Relaxed crystal structures

Y2CoMnO6 (P21/c), relaxed in r2SCAN+U+rVV10:
{"group": "P2_1/c", "cell": {"a": 5.227, "b": 5.565, "c": 9.107, "beta": 124.68}, "sites": [["Y", "4e", 0.2294, 0.0719, 0.7491], ["Co", "2a", 0, 0, 0], ["Mn", "2d", 0.5, 0, 0.5], ["O", "4e", 0.1514, 0.1861, 0.4485], ["O", "4e", 0.2623, 0.7092, 0.4422], ["O", "4e", 0.367, 0.0369, 0.2588]]}

Mn2O3 (C2/c), relaxed in r2SCAN+U+rVV10:
{"group": "I2/a", "cell": {"a": 7.197, "b": 5.38, "c": 5.368, "beta": 98.73}, "sites": [["Mn", "8f", 0.3447, -0.0041, 0.2978], ["O", "8f", 0.4036, 0.8698, 0.6476], ["O", "4e", 0.25, 0.3356, 0.5]]}

Mn2O3 (C2/c), relaxed in r2SCAN+U+rVV10:
{"group": "I2/a", "cell": {"a": 7.015, "b": 5.025, "c": 5.832, "beta": 93.5}, "sites": [["Mn", "8f", 0.3446, 0.0025, 0.2975], ["O", "8f", 0.404, 0.8398, 0.6728], ["O", "4e", 0.25, 0.2773, 0.5]]}

Mn2O3 (Pbcn), relaxed in r2SCAN+U+rVV10:
{"group": "Pbcn", "cell": {"a": 7.06, "b": 5.428, "c": 5.187}, "sites": [["Mn", "8d", 0.1071, 0.2504, 0.0232], ["O", "4c", 0, 0.5788, 0.25], ["O", "8d", 0.1511, 0.1359, 0.3841]]}

Mn2O3 (Cc), relaxed in r2SCAN+U+rVV10:
{"group": "Ia", "cell": {"a": 7.135, "b": 5.185, "c": 5.574, "beta": 95.4}, "sites": [["Mn", "4a", 0.345, 0.0014, 0.298], ["Mn", "4a", 0.1502, 0.0015, 0.708], ["O", "4a", 0.3979, 0.8626, 0.6415], ["O", "4a", 0.0945, 0.8388, 0.3277], ["O", "4a", 0.24, 0.3023, 0.5312]]}

YMn3O6 (C2/m), relaxed in r2SCAN+U+rVV10:
{"group": "C2/m", "cell": {"a": 5.533, "b": 8.469, "c": 5.779, "beta": 112.69}, "sites": [["Y", "2d", 0, 0.5, 0.5], ["Mn", "2a", 0, 0, 0], ["Mn", "4g", 0, 0.3299, 0], ["O", "4i", 0.3079, 0, 0.7894], ["O", "8j", 0.2794, 0.338, 0.7979]]}

CoMn2O4 (Imma), relaxed in r2SCAN+U+rVV10:
{"group": "Imma", "cell": {"a": 5.868, "b": 5.852, "c": 8.708}, "sites": [["Mn", "4e", 0, 0.25, 0.8628], ["Co", "4c", 0.25, 0.25, 0.25], ["Mn", "4b", 0, 0, 0.5], ["O", "8h", 0, 0.4852, 0.2811], ["O", "8i", 0.2192, 0.25, 0.4988]]}

CoMn2O4 (Cm), relaxed in r2SCAN+U+rVV10:
{"group": "Im", "cell": {"a": 6.042, "b": 6.008, "c": 8.256, "beta": 89.12}, "sites": [["Co", "2a", 0, 0, 0.88], ["Mn", "2a", 0.4576, 0, 0.6329], ["Co", "2a", 0.2298, 0, 0.2558], ["Mn", "2a", 0.7304, 0, 0.2548], ["Mn", "4b", -0.0215, 0.25, 0.5065], ["O", "4b", 0.9612, 0.2207, 0.2704], ["O", "4b", 0.0002, 0.2755, 0.742], ["O", "2a", 0.1799, 0, 0.5016], ["O", "2a", 0.7214, 0, 0.4848], ["O", "2a", 0.2761, 0, 0.0084], ["O", "2a", 0.7413, 0, 0.022]]}
